Relaxed crystal structures

Pb2(SO4)F2 (C2/c), relaxed in r2SCAN:
{"group": "C2/c", "cell": {"a": 14.316, "b": 4.434, "c": 8.643, "beta": 107.91}, "sites": [["Pb", "8f", 0.155, -0.0118, 0.0765], ["S", "4e", 0, 0.5463, 0.25], ["O", "8f", -0.0054, 0.2562, 0.6077], ["O", "8f", 0.0899, 0.3609, 0.2874], ["F", "8f", 0.247, 0.4678, 0.1209]]}

Pb3(PO4)2 (R-3m), relaxed in r2SCAN:
{"group": "R-3m", "cell": {"a": 5.49, "c": 20.314}, "sites": [["Pb", "3a", 0, 0, 0], ["Pb", "6c", 0, 0, 0.2127], ["P", "6c", 0, 0, 0.4036], ["O", "6c", 0, 0, 0.3278], ["O", "18h", 0.1533, 0.8467, 0.5707]]}

PbMoO4 (I41/a), relaxed in PBE:
{"group": "I4_1/a", "origin": 2, "cell": {"a": 5.51, "c": 12.313}, "sites": [["Pb", "4b", 0, 0.25, 0.625], ["Mo", "4a", 0, 0.25, 0.125], ["O", "16f", 0.2347, 0.1154, 0.045]]}
